Relaxed structures from a DFT study of Cl on Se's site in free-standing monolayer 1T-ZrSe2

They can include metastable forms and reference structures, such as a clean host or a free molecule. Learned potentials proposed many of the starting structures, and made any amorphous part.

A slab (ClSe71Zr36, charge +2, net moment 1 μB), relaxed in r2SCAN+rVV10:
108
Lattice="22.7573 0 0 -11.3786 19.7084 0 0 0 19" pbc="T T F"
Se 1.897 1.095 7.856
Se 5.715 1.109 7.925
Se 17.042 1.11 7.943
Se 20.855 1.097 7.865
Se -0.004 4.382 7.865
Se 3.852 4.416 7.882
Se 18.903 4.415 7.899
Se -1.922 7.679 7.939
Se 1.918 7.68 7.933
Se 11.377 17.45 7.882
Se -7.584 17.491 7.925
Se 7.582 17.493 7.935
Se 9.493 1.104 7.972
Se 13.27 1.105 7.982
Se 7.602 4.391 7.972
Se 11.383 4.39 7.994
Se 15.16 4.391 7.988
Se 5.706 7.671 7.972
Se 9.491 7.667 8.002
Se 13.272 7.666 8.009
Se 17.051 7.669 7.986
Se -3.804 10.949 7.978
Se 7.595 10.944 7.986
Se 11.38 10.94 8
Se 15.164 10.941 7.991
Se -0.001 10.956 7.96
Se 3.803 10.952 7.973
Se -5.692 14.221 7.97
Se -1.896 14.233 7.973
Se 1.897 14.235 7.975
Se 5.692 14.225 7.974
Se 9.484 14.216 7.971
Se 13.273 14.215 7.97
Se -3.785 17.515 7.953
Se 0.002 17.52 7.975
Se 3.787 17.517 7.964
Zr 1.998 3.346 9.322
Zr 20.757 3.345 9.336
Zr 11.378 19.591 9.322
Zr 3.792 0.001 9.435
Zr 18.964 0 9.45
Zr 0.001 6.571 9.447
Zr 5.73 3.277 9.524
Zr 9.493 3.285 9.549
Zr 17.026 3.278 9.545
Zr -3.807 6.61 9.542
Zr 3.809 6.61 9.528
Zr -1.89 9.862 9.523
Zr 1.89 9.861 9.519
Zr 5.695 9.865 9.547
Zr -7.58 13.13 9.547
Zr -3.789 13.142 9.54
Zr 0 13.142 9.542
Zr 3.789 13.141 9.54
Zr 7.58 13.13 9.546
Zr -9.456 16.392 9.523
Zr -5.681 16.427 9.511
Zr -1.893 16.422 9.538
Zr 1.894 16.422 9.544
Zr 5.68 16.426 9.522
Zr 9.455 16.392 9.527
Zr -3.79 19.699 9.512
Zr 0 19.704 9.542
Zr 3.79 19.699 9.528
Zr 13.263 3.285 9.56
Zr 7.593 6.573 9.56
Zr 11.379 6.573 9.58
Zr 15.165 6.574 9.576
Zr -5.695 9.865 9.556
Zr 9.485 9.852 9.572
Zr 13.272 9.853 9.578
Zr 11.378 13.131 9.558
Cl 0.004 2.188 10.797
Se 3.732 2.204 10.999
Se 19.029 2.203 11.016
Se -1.875 5.414 11.014
Se 1.881 5.412 11.005
Se -9.525 18.66 10.999
Se 9.53 18.658 11.005
Se 7.569 2.181 11.098
Se 11.375 2.184 11.122
Se 15.185 2.181 11.114
Se 5.673 5.464 11.09
Se 9.475 5.466 11.129
Se 13.277 5.467 11.138
Se 17.085 5.466 11.108
Se 0.002 8.722 11.065
Se -3.777 8.753 11.11
Se 3.78 8.75 11.101
Se 7.576 8.76 11.125
Se 11.377 8.761 11.144
Se 15.18 8.763 11.136
Se -5.686 12.05 11.119
Se -1.894 12.036 11.103
Se 1.894 12.034 11.102
Se 5.686 12.046 11.116
Se 9.478 12.053 11.124
Se 13.279 12.055 11.126
Se -7.586 15.348 11.096
Se -3.802 15.338 11.097
Se -0.002 15.329 11.109
Se 3.8 15.335 11.103
Se 7.588 15.344 11.102
Se 11.38 15.348 11.089
Se -5.723 18.633 11.054
Se -1.909 18.617 11.099
Se 1.904 18.615 11.106
Se 5.723 18.631 11.068

A slab (ClSe71Zr36, charge +1), relaxed in r2SCAN+rVV10:
108
Lattice="22.7573 0 0 -11.3786 19.7084 0 0 0 19" pbc="T T F"
Se 1.896 1.094 7.853
Se 5.711 1.113 7.92
Se 17.047 1.113 7.92
Se 20.862 1.095 7.853
Se 0.001 4.378 7.854
Se 3.856 4.415 7.88
Se 18.903 4.417 7.879
Se -1.923 7.675 7.922
Se 1.924 7.675 7.922
Se 0 10.953 7.938
Se -1.898 14.231 7.949
Se 1.9 14.231 7.949
Se 11.38 17.446 7.884
Se -7.589 17.49 7.923
Se -3.79 17.516 7.935
Se 0.001 17.52 7.946
Se 3.791 17.516 7.935
Se 7.592 17.489 7.922
Se 9.488 1.109 7.956
Se 13.27 1.11 7.955
Se 7.598 4.395 7.973
Se 11.38 4.397 7.984
Se 15.161 4.395 7.972
Se 5.708 7.667 7.975
Se 9.489 7.669 8.009
Se 13.269 7.669 8.008
Se 17.05 7.668 7.974
Se -3.808 10.947 7.96
Se 3.81 10.947 7.96
Se 7.6 10.941 7.989
Se 11.379 10.941 8.01
Se 15.158 10.941 7.989
Se -5.698 14.22 7.961
Se 5.7 14.221 7.96
Se 9.49 14.215 7.976
Se 13.269 14.216 7.976
Zr 2.002 3.347 9.314
Zr 20.752 3.347 9.315
Zr 11.382 19.59 9.318
Zr 3.797 -0.002 9.43
Zr 18.964 0.001 9.429
Zr 0.001 6.572 9.428
Zr 5.732 3.274 9.526
Zr 9.493 3.285 9.538
Zr 13.262 3.285 9.539
Zr 17.021 3.279 9.524
Zr -3.809 6.611 9.528
Zr 3.81 6.611 9.53
Zr -5.696 9.866 9.543
Zr -1.889 9.862 9.5
Zr 1.89 9.862 9.498
Zr 5.697 9.865 9.544
Zr -7.579 13.13 9.545
Zr -3.788 13.141 9.519
Zr 0.001 13.142 9.513
Zr 3.79 13.141 9.518
Zr 7.581 13.13 9.543
Zr -9.454 16.391 9.529
Zr -5.677 16.425 9.499
Zr -1.891 16.42 9.51
Zr 1.894 16.421 9.51
Zr 5.68 16.426 9.498
Zr 9.455 16.394 9.53
Zr -3.786 19.696 9.497
Zr 0.002 19.704 9.512
Zr 3.79 19.697 9.495
Zr 7.594 6.573 9.566
Zr 11.378 6.574 9.579
Zr 15.163 6.576 9.566
Zr 9.486 9.853 9.582
Zr 13.271 9.854 9.581
Zr 11.378 13.132 9.568
Cl 0.002 2.187 10.788
Se 3.729 2.202 10.995
Se 19.031 2.202 10.994
Se -1.874 5.411 10.994
Se 1.874 5.411 10.995
Se 0.001 8.724 11.043
Se -5.718 18.631 11.041
Se 5.719 18.632 11.04
Se -9.524 18.665 10.997
Se 9.525 18.664 10.996
Se 7.573 2.175 11.088
Se 11.38 2.178 11.099
Se 15.186 2.175 11.088
Se 5.67 5.462 11.09
Se 9.477 5.46 11.125
Se 13.281 5.46 11.125
Se 17.089 5.462 11.09
Se -3.773 8.754 11.092
Se 3.774 8.754 11.092
Se 7.572 8.76 11.128
Se 11.379 8.758 11.147
Se 15.187 8.76 11.127
Se -5.678 12.049 11.105
Se -1.891 12.037 11.077
Se 1.893 12.036 11.076
Se 5.68 12.049 11.104
Se 9.474 12.056 11.129
Se 13.284 12.055 11.129
Se -7.579 15.348 11.092
Se -3.795 15.337 11.076
Se 0.001 15.33 11.078
Se 3.797 15.337 11.075
Se 7.58 15.348 11.092
Se 11.38 15.352 11.093
Se -1.904 18.614 11.073
Se 1.905 18.614 11.072

A slab (ClSe71Zr36, net moment 1 μB), relaxed in r2SCAN+rVV10:
108
Lattice="22.7573 0 0 -11.3786 19.7084 0 0 0 19" pbc="T T F"
Se 1.899 1.095 7.864
Se 5.709 1.11 7.926
Se 17.047 1.109 7.923
Se 20.861 1.095 7.864
Se 0.001 4.381 7.863
Se 3.849 4.413 7.876
Se 18.907 4.414 7.873
Se -1.919 7.676 7.923
Se 1.919 7.676 7.924
Se 0 10.954 7.933
Se -7.587 17.494 7.925
Se -3.79 17.518 7.935
Se 3.79 17.517 7.934
Se 7.588 17.494 7.924
Se 11.379 17.453 7.875
Se 9.487 1.105 7.958
Se 13.269 1.106 7.957
Se 7.597 4.393 7.967
Se 11.379 4.392 7.969
Se 15.161 4.394 7.965
Se 5.706 7.667 7.966
Se 9.487 7.668 7.993
Se 13.27 7.668 7.992
Se 17.051 7.668 7.965
Se -3.805 10.95 7.956
Se 3.805 10.949 7.957
Se 7.596 10.944 7.97
Se 11.378 10.945 7.992
Se 15.161 10.944 7.968
Se -5.695 14.224 7.957
Se -1.898 14.234 7.951
Se 1.898 14.234 7.95
Se 5.696 14.224 7.957
Se 9.488 14.219 7.966
Se 13.269 14.218 7.967
Se 0 17.521 7.951
Zr 2.002 3.35 9.33
Zr 20.75 3.35 9.326
Zr 11.38 19.583 9.327
Zr 3.793 0.002 9.441
Zr 18.967 0 9.437
Zr -0.001 6.573 9.438
Zr 5.733 3.276 9.524
Zr 9.494 3.286 9.535
Zr 13.262 3.286 9.533
Zr 17.022 3.278 9.523
Zr -3.81 6.614 9.523
Zr 3.811 6.61 9.525
Zr -5.697 9.866 9.534
Zr -1.89 9.864 9.5
Zr 1.891 9.861 9.501
Zr 5.696 9.865 9.536
Zr -7.58 13.128 9.535
Zr -3.79 13.142 9.516
Zr 0.001 13.143 9.515
Zr 3.79 13.142 9.517
Zr 7.58 13.129 9.535
Zr -9.452 16.389 9.524
Zr -5.679 16.427 9.502
Zr -1.892 16.421 9.516
Zr 1.893 16.423 9.516
Zr 5.68 16.427 9.502
Zr 9.455 16.388 9.525
Zr -3.788 19.699 9.505
Zr 0.001 19.705 9.517
Zr 3.791 19.7 9.501
Zr 7.594 6.574 9.554
Zr 11.378 6.575 9.563
Zr 15.164 6.574 9.553
Zr 9.485 9.853 9.564
Zr 13.271 9.852 9.563
Zr 11.379 13.13 9.555
Cl 0.002 2.191 10.798
Se 3.734 2.203 11.004
Se 19.024 2.204 11.001
Se -1.878 5.417 11.001
Se 1.877 5.417 11.003
Se 0 8.726 11.047
Se -5.718 18.63 11.049
Se 5.719 18.631 11.047
Se -9.524 18.659 11.003
Se 9.523 18.66 11.002
Se 7.573 2.181 11.098
Se 11.38 2.181 11.099
Se 15.185 2.18 11.095
Se 5.675 5.468 11.087
Se 9.478 5.465 11.116
Se 13.28 5.465 11.114
Se 17.082 5.468 11.085
Se -3.777 8.755 11.095
Se 3.777 8.755 11.096
Se 7.575 8.761 11.116
Se 11.379 8.76 11.137
Se 15.183 8.762 11.115
Se -5.68 12.05 11.098
Se -1.893 12.038 11.078
Se 1.894 12.038 11.078
Se 5.681 12.05 11.099
Se 9.476 12.053 11.116
Se 13.282 12.053 11.116
Se -7.583 15.345 11.097
Se -3.797 15.334 11.079
Se 0 15.33 11.089
Se 3.798 15.335 11.078
Se 7.583 15.346 11.096
Se 11.379 15.346 11.087
Se -1.903 18.616 11.079
Se 1.904 18.615 11.078

A slab (ClSe71Zr36, charge +1), relaxed in HSE06:
108
Lattice="22.7534 0 0 -11.3767 19.705 0 0 0 19" pbc="T T F"
Se 1.897 1.095 7.868
Se 5.711 1.111 7.929
Se 17.043 1.111 7.928
Se 20.859 1.095 7.867
Se 0.001 4.377 7.868
Se 3.853 4.413 7.889
Se 18.902 4.413 7.888
Se -1.921 7.673 7.927
Se 1.922 7.673 7.928
Se 0.001 10.951 7.941
Se 11.378 17.447 7.887
Se -7.587 17.488 7.928
Se -3.788 17.514 7.943
Se 3.789 17.514 7.941
Se 7.589 17.488 7.927
Se 9.487 1.107 7.963
Se 13.267 1.107 7.962
Se 7.596 4.391 7.975
Se 11.377 4.392 7.984
Se 15.159 4.391 7.974
Se 5.706 7.664 7.973
Se 9.487 7.665 8.002
Se 13.268 7.665 8.002
Se 17.049 7.665 7.973
Se -3.805 10.946 7.96
Se 3.806 10.945 7.959
Se 7.597 10.94 7.981
Se 11.377 10.94 8.001
Se 15.158 10.94 7.982
Se -5.695 14.221 7.96
Se -1.896 14.231 7.953
Se 1.897 14.231 7.953
Se 5.697 14.22 7.959
Se 9.487 14.216 7.971
Se 13.267 14.216 7.972
Se 0 17.517 7.955
Zr 2.008 3.349 9.328
Zr 20.746 3.348 9.327
Zr 11.378 19.578 9.327
Zr 3.794 -0.001 9.437
Zr 18.961 0 9.435
Zr 0.001 6.569 9.435
Zr 5.736 3.275 9.529
Zr 9.494 3.284 9.539
Zr 13.259 3.284 9.539
Zr 17.017 3.276 9.529
Zr -3.808 6.613 9.528
Zr 3.81 6.613 9.528
Zr -5.694 9.864 9.536
Zr -1.888 9.861 9.499
Zr 1.889 9.861 9.499
Zr 5.696 9.864 9.536
Zr -7.577 13.125 9.536
Zr -3.787 13.139 9.515
Zr 0.001 13.141 9.515
Zr 3.788 13.139 9.514
Zr 7.578 13.125 9.535
Zr -9.45 16.384 9.527
Zr -5.676 16.423 9.501
Zr -1.892 16.418 9.517
Zr 1.893 16.418 9.516
Zr 5.677 16.423 9.499
Zr 9.45 16.384 9.526
Zr -3.787 19.693 9.503
Zr 0.001 19.699 9.518
Zr 3.79 19.693 9.501
Zr 7.593 6.573 9.562
Zr 11.377 6.573 9.571
Zr 15.161 6.573 9.562
Zr 9.485 9.85 9.568
Zr 13.269 9.85 9.569
Zr 11.377 13.127 9.559
Cl 0 2.189 10.789
Se 3.733 2.202 10.999
Se 19.022 2.202 10.999
Se -1.877 5.415 10.998
Se 1.878 5.415 10.999
Se 0.001 8.725 11.042
Se -5.716 18.626 11.044
Se 5.718 18.625 11.043
Se -9.522 18.655 10.998
Se 9.523 18.655 10.998
Se 7.573 2.176 11.09
Se 11.378 2.18 11.099
Se 15.181 2.176 11.089
Se 5.673 5.464 11.087
Se 9.478 5.462 11.118
Se 13.277 5.462 11.118
Se 17.082 5.464 11.086
Se -3.775 8.755 11.087
Se 3.776 8.755 11.087
Se 7.573 8.761 11.116
Se 11.377 8.758 11.133
Se 15.181 8.761 11.116
Se -5.68 12.046 11.096
Se -1.892 12.035 11.073
Se 1.894 12.035 11.073
Se 5.681 12.047 11.095
Se 9.472 12.051 11.115
Se 13.282 12.051 11.115
Se -7.579 15.342 11.087
Se -3.796 15.331 11.074
Se 0.001 15.325 11.079
Se 3.798 15.331 11.073
Se 7.58 15.342 11.086
Se 11.377 15.344 11.084
Se -1.903 18.61 11.076
Se 1.905 18.61 11.075

A slab (ClSe71Zr36, net moment 1 μB), relaxed in HSE06:
108
Lattice="22.7534 0 0 -11.3767 19.705 0 0 0 19" pbc="T T F"
Se 1.896 1.096 7.872
Se 5.709 1.109 7.924
Se 17.046 1.109 7.923
Se 20.859 1.096 7.872
Se 0 4.38 7.875
Se 3.847 4.412 7.878
Se 18.907 4.413 7.878
Se -1.917 7.675 7.929
Se 1.918 7.675 7.928
Se 0 10.951 7.937
Se -7.585 17.491 7.925
Se -3.789 17.513 7.933
Se 0 17.516 7.948
Se 3.79 17.513 7.931
Se 7.587 17.492 7.923
Se 11.378 17.452 7.877
Se 9.486 1.104 7.953
Se 13.268 1.105 7.952
Se 7.594 4.392 7.962
Se 11.377 4.391 7.961
Se 15.16 4.393 7.963
Se 5.704 7.666 7.965
Se 9.485 7.666 7.987
Se 13.27 7.667 7.988
Se 17.05 7.667 7.966
Se -3.803 10.947 7.96
Se 3.803 10.947 7.957
Se 7.594 10.942 7.964
Se 11.378 10.943 7.988
Se 15.161 10.942 7.966
Se -5.693 14.221 7.958
Se -1.897 14.23 7.951
Se 1.897 14.23 7.95
Se 5.694 14.221 7.955
Se 9.487 14.216 7.963
Se 13.268 14.216 7.965
Zr 2.01 3.351 9.335
Zr 20.742 3.351 9.335
Zr 11.378 19.574 9.334
Zr 3.793 0 9.438
Zr 18.962 0 9.437
Zr 0.001 6.57 9.443
Zr 5.738 3.277 9.52
Zr 9.495 3.286 9.526
Zr 13.259 3.286 9.526
Zr 17.016 3.277 9.52
Zr -3.81 6.615 9.524
Zr 3.812 6.614 9.523
Zr 7.594 6.573 9.549
Zr -5.696 9.865 9.533
Zr -1.889 9.861 9.503
Zr 1.891 9.861 9.502
Zr 5.697 9.865 9.53
Zr -7.578 13.124 9.531
Zr -3.788 13.14 9.515
Zr 0.001 13.141 9.515
Zr 3.789 13.139 9.512
Zr 7.579 13.124 9.529
Zr -9.45 16.382 9.52
Zr -5.678 16.423 9.499
Zr -1.892 16.419 9.512
Zr 1.893 16.419 9.511
Zr 5.679 16.423 9.497
Zr 9.451 16.383 9.519
Zr -3.788 19.695 9.497
Zr 0.001 19.701 9.508
Zr 3.789 19.696 9.495
Zr 11.377 6.574 9.554
Zr 15.161 6.574 9.55
Zr 9.486 9.85 9.556
Zr 13.268 9.85 9.557
Zr 11.377 13.127 9.55
Cl 0.001 2.189 10.797
Se 3.739 2.203 11
Se 19.016 2.202 11
Se -1.88 5.419 11.003
Se 1.881 5.419 11.003
Se 0.001 8.727 11.047
Se -5.715 18.627 11.042
Se 5.716 18.627 11.04
Se -9.519 18.652 11
Se 9.52 18.651 10.999
Se 7.575 2.18 11.088
Se 11.377 2.18 11.087
Se 15.179 2.179 11.088
Se 5.678 5.466 11.079
Se 9.479 5.464 11.105
Se 13.275 5.463 11.105
Se 17.076 5.466 11.08
Se -3.778 8.754 11.094
Se 3.78 8.754 11.093
Se 7.576 8.76 11.107
Se 11.377 8.757 11.128
Se 15.178 8.76 11.108
Se -5.68 12.048 11.094
Se -1.893 12.037 11.075
Se 1.896 12.037 11.074
Se 5.681 12.048 11.091
Se 9.474 12.05 11.106
Se 13.279 12.05 11.108
Se -7.581 15.342 11.091
Se -3.796 15.333 11.073
Se 0.001 15.328 11.082
Se 3.797 15.332 11.07
Se 7.582 15.341 11.089
Se 11.377 15.341 11.079
Se -1.901 18.613 11.07
Se 1.903 18.613 11.069

A slab (ClSe71Zr36, charge -1), relaxed in r2SCAN+rVV10:
108
Lattice="22.7573 0 0 -11.3786 19.7084 0 0 0 19" pbc="T T F"
Se 1.897 1.096 7.864
Se 5.707 1.11 7.922
Se 17.046 1.11 7.921
Se 20.86 1.098 7.867
Se -0.001 4.384 7.862
Se 3.845 4.414 7.867
Se 18.908 4.414 7.866
Se -1.92 7.679 7.918
Se 1.916 7.679 7.92
Se -0.002 10.957 7.926
Se -1.901 14.237 7.947
Se 1.896 14.236 7.947
Se -7.587 17.498 7.92
Se -3.793 17.521 7.928
Se -0.003 17.524 7.947
Se 3.788 17.519 7.928
Se 7.585 17.497 7.921
Se 11.377 17.457 7.867
Se 9.485 1.107 7.955
Se 13.266 1.107 7.954
Se 7.595 4.396 7.961
Se 11.376 4.394 7.962
Se 15.158 4.397 7.96
Se 5.705 7.67 7.961
Se 9.484 7.67 7.989
Se 13.267 7.67 7.987
Se 17.048 7.67 7.96
Se 7.593 10.946 7.961
Se 11.375 10.948 7.986
Se 15.159 10.947 7.959
Se -3.806 10.953 7.951
Se 3.803 10.952 7.952
Se -5.696 14.226 7.952
Se 5.693 14.227 7.954
Se 9.486 14.221 7.961
Se 13.267 14.22 7.961
Zr 2 3.355 9.333
Zr 20.747 3.355 9.333
Zr 11.379 19.582 9.33
Zr 3.79 0.006 9.441
Zr 18.967 0.001 9.437
Zr -0.002 6.577 9.435
Zr 11.378 0 9.517
Zr 5.731 3.28 9.518
Zr 9.492 3.288 9.532
Zr 13.26 3.29 9.531
Zr 17.021 3.282 9.52
Zr -3.812 6.617 9.519
Zr 3.81 6.613 9.52
Zr -5.698 9.868 9.529
Zr -1.892 9.866 9.499
Zr 1.89 9.863 9.498
Zr 5.694 9.867 9.534
Zr -7.58 13.131 9.53
Zr -3.791 13.145 9.515
Zr -0.001 13.145 9.513
Zr 3.787 13.145 9.514
Zr 7.578 13.131 9.531
Zr -9.45 16.391 9.517
Zr -5.68 16.43 9.5
Zr -1.895 16.424 9.514
Zr 1.891 16.427 9.513
Zr 5.679 16.43 9.502
Zr 9.454 16.388 9.523
Zr -3.791 19.703 9.505
Zr 3.791 19.704 9.499
Zr 7.593 6.576 9.55
Zr 11.377 6.578 9.561
Zr 15.163 6.578 9.551
Zr 9.484 9.856 9.56
Zr 13.27 9.855 9.558
Zr 11.379 13.133 9.551
Cl 0 2.198 10.803
Se 3.734 2.207 11.004
Se 19.02 2.207 11.002
Se -1.88 5.426 11.001
Se 1.876 5.425 11.003
Se 0 8.73 11.048
Se -5.72 18.634 11.049
Se 5.718 18.635 11.048
Se -9.523 18.659 11.004
Se 9.521 18.661 11.004
Se 7.571 2.187 11.101
Se 11.379 2.184 11.099
Se 15.185 2.185 11.099
Se 5.675 5.472 11.084
Se 9.477 5.469 11.115
Se 13.28 5.469 11.113
Se 17.08 5.473 11.085
Se -3.778 8.758 11.099
Se 3.775 8.757 11.099
Se 7.574 8.764 11.114
Se 11.379 8.764 11.138
Se 15.183 8.766 11.113
Se -1.895 12.042 11.077
Se 1.893 12.043 11.076
Se -5.68 12.053 11.096
Se 5.679 12.054 11.097
Se 9.476 12.057 11.113
Se 13.282 12.057 11.113
Se -7.584 15.348 11.099
Se -3.797 15.337 11.079
Se -0.001 15.333 11.091
Se 3.796 15.338 11.078
Se 7.582 15.348 11.099
Se 11.379 15.348 11.085
Se -1.903 18.619 11.078
Se 1.903 18.619 11.078

A slab (ClSe71Zr36, charge -2, net moment 1 μB), relaxed in r2SCAN+rVV10:
108
Lattice="22.7573 0 0 -11.3786 19.7084 0 0 0 19" pbc="T T F"
Se 1.895 1.096 7.852
Se 5.71 1.109 7.915
Se 17.042 1.112 7.918
Se 20.857 1.097 7.853
Se -0.003 4.381 7.855
Se 3.848 4.414 7.868
Se 18.904 4.414 7.873
Se -1.922 7.678 7.921
Se 1.918 7.678 7.919
Se -0.002 10.955 7.939
Se -7.587 17.495 7.913
Se -3.791 17.518 7.936
Se 3.785 17.517 7.936
Se 7.583 17.494 7.915
Se 11.376 17.458 7.866
Se 9.488 1.107 7.956
Se 13.266 1.108 7.957
Se 7.598 4.396 7.962
Se 11.377 4.394 7.975
Se 15.156 4.397 7.965
Se 5.706 7.67 7.965
Se 9.486 7.669 7.996
Se 13.266 7.669 7.996
Se 17.047 7.669 7.966
Se 3.804 10.95 7.959
Se 7.594 10.944 7.974
Se 11.377 10.943 7.993
Se 15.159 10.943 7.974
Se -3.807 10.95 7.958
Se -5.696 14.224 7.956
Se -1.9 14.234 7.952
Se 1.896 14.233 7.953
Se 5.693 14.223 7.956
Se 9.485 14.216 7.961
Se 13.269 14.216 7.959
Se -0.002 17.521 7.951
Zr 2.006 3.348 9.324
Zr 20.749 3.348 9.328
Zr 11.376 19.585 9.325
Zr 3.791 0.001 9.436
Zr 18.961 0.001 9.435
Zr 0.001 6.569 9.437
Zr 5.734 3.278 9.518
Zr 9.493 3.286 9.541
Zr 13.261 3.287 9.542
Zr 17.02 3.281 9.525
Zr -3.811 6.612 9.525
Zr 3.812 6.611 9.524
Zr -5.698 9.866 9.541
Zr -1.892 9.862 9.507
Zr 1.89 9.86 9.508
Zr 5.694 9.866 9.543
Zr -7.581 13.13 9.539
Zr -3.792 13.143 9.525
Zr -0.002 13.142 9.524
Zr 3.788 13.142 9.525
Zr 7.579 13.13 9.541
Zr -9.456 16.39 9.514
Zr -5.683 16.427 9.504
Zr -1.894 16.423 9.522
Zr 1.893 16.423 9.523
Zr 5.681 16.426 9.505
Zr 9.456 16.389 9.516
Zr -3.792 19.701 9.504
Zr -0.002 19.706 9.524
Zr 3.788 19.7 9.504
Zr 7.592 6.574 9.561
Zr 11.377 6.576 9.572
Zr 15.162 6.575 9.563
Zr 9.483 9.854 9.572
Zr 13.269 9.854 9.571
Zr 11.378 13.132 9.556
Cl -0.001 2.19 10.795
Se 3.731 2.203 11.003
Se 19.024 2.202 11.006
Se -1.877 5.416 11.006
Se 1.877 5.414 11.005
Se -9.525 18.66 11.002
Se 9.523 18.66 11.002
Se 7.569 2.179 11.101
Se 11.378 2.18 11.112
Se 15.185 2.179 11.103
Se 5.673 5.464 11.096
Se 9.476 5.463 11.129
Se 13.278 5.464 11.13
Se 17.083 5.466 11.097
Se 0 8.723 11.057
Se -3.776 8.752 11.104
Se 3.777 8.751 11.104
Se 7.574 8.761 11.13
Se 11.378 8.761 11.148
Se 15.182 8.763 11.13
Se -1.894 12.036 11.09
Se 1.892 12.037 11.092
Se -5.682 12.05 11.112
Se 5.681 12.05 11.112
Se 9.476 12.056 11.127
Se 13.281 12.056 11.126
Se -7.587 15.349 11.098
Se -3.801 15.337 11.089
Se -0.001 15.33 11.097
Se 3.798 15.337 11.09
Se 7.586 15.349 11.099
Se 11.378 15.35 11.09
Se -5.721 18.632 11.052
Se -1.907 18.616 11.09
Se 1.905 18.615 11.09
Se 5.721 18.632 11.054

A slab (ClSe71Zr36, charge +1), relaxed in rev-vdW-DF2:
108
Lattice="22.6628 0 0 -11.3314 19.6266 0 0 0 19" pbc="T T F"
Se 1.89 1.089 7.826
Se 20.774 1.09 7.825
Se 0.001 4.362 7.826
Se 5.691 1.113 7.894
Se 9.45 1.11 7.932
Se 13.214 1.11 7.932
Se 16.973 1.112 7.894
Se 3.847 4.401 7.858
Se 18.817 4.401 7.858
Se -1.92 7.642 7.894
Se 1.921 7.642 7.893
Se -3.797 10.899 7.93
Se 0 10.905 7.902
Se 3.799 10.899 7.93
Se -5.679 14.159 7.93
Se -1.891 14.173 7.913
Se 1.892 14.173 7.913
Se 5.68 14.159 7.93
Se -7.561 17.414 7.894
Se -3.775 17.445 7.903
Se 0.001 17.449 7.913
Se 3.776 17.445 7.902
Se 7.562 17.413 7.893
Se 11.332 17.366 7.857
Se 7.57 4.38 7.958
Se 11.332 4.382 7.971
Se 15.095 4.38 7.958
Se 5.69 7.634 7.957
Se 9.452 7.637 8
Se 13.212 7.637 8
Se 16.974 7.635 7.957
Se 7.573 10.893 7.969
Se 11.332 10.893 7.999
Se 15.091 10.893 7.969
Se 9.453 14.152 7.956
Se 13.211 14.152 7.956
Zr 2.001 3.336 9.306
Zr 20.662 3.336 9.305
Zr 11.333 19.496 9.304
Zr 3.777 0 9.415
Zr 18.888 0.001 9.415
Zr 0.001 6.541 9.415
Zr 5.714 3.262 9.527
Zr 9.457 3.271 9.541
Zr 13.206 3.27 9.541
Zr 16.949 3.263 9.527
Zr -3.794 6.588 9.526
Zr 3.795 6.588 9.526
Zr -5.672 9.826 9.539
Zr -1.879 9.821 9.483
Zr 1.88 9.82 9.483
Zr 5.673 9.826 9.539
Zr -7.546 13.073 9.539
Zr -3.771 13.087 9.5
Zr 0.001 13.088 9.495
Zr 3.773 13.087 9.5
Zr 7.548 13.072 9.539
Zr -9.412 16.318 9.525
Zr 9.412 16.319 9.525
Zr -5.654 16.359 9.484
Zr -1.884 16.353 9.495
Zr 1.886 16.353 9.495
Zr 5.655 16.359 9.483
Zr -3.773 19.614 9.484
Zr 0.001 19.621 9.501
Zr 3.776 19.614 9.484
Zr 7.563 6.546 9.575
Zr 11.332 6.547 9.59
Zr 15.101 6.547 9.575
Zr 9.447 9.81 9.59
Zr 13.216 9.811 9.59
Zr 11.331 13.075 9.574
Cl 0.001 2.18 10.781
Se 3.712 2.19 11.005
Se 18.953 2.19 11.005
Se -1.864 5.389 11.004
Se 1.864 5.389 11.004
Se 0.001 8.689 11.045
Se -9.485 18.588 11.004
Se -5.695 18.552 11.046
Se 5.696 18.552 11.046
Se 9.486 18.588 11.003
Se 7.541 2.16 11.105
Se 11.332 2.163 11.117
Se 15.124 2.16 11.104
Se 5.645 5.439 11.109
Se 17.019 5.439 11.11
Se -3.752 8.72 11.103
Se 3.753 8.72 11.103
Se 7.537 8.727 11.15
Se 15.127 8.727 11.149
Se -5.65 12.002 11.115
Se -1.882 11.988 11.076
Se 1.883 11.988 11.076
Se 5.651 12.002 11.115
Se 9.431 12.008 11.149
Se 13.233 12.007 11.149
Se -7.544 15.287 11.103
Se -3.778 15.272 11.077
Se 0.001 15.265 11.079
Se 3.78 15.272 11.076
Se 7.545 15.287 11.103
Se 11.332 15.289 11.108
Se -1.896 18.534 11.078
Se 1.897 18.533 11.078
Se 9.438 5.434 11.15
Se 13.226 5.434 11.15
Se 11.332 8.723 11.175
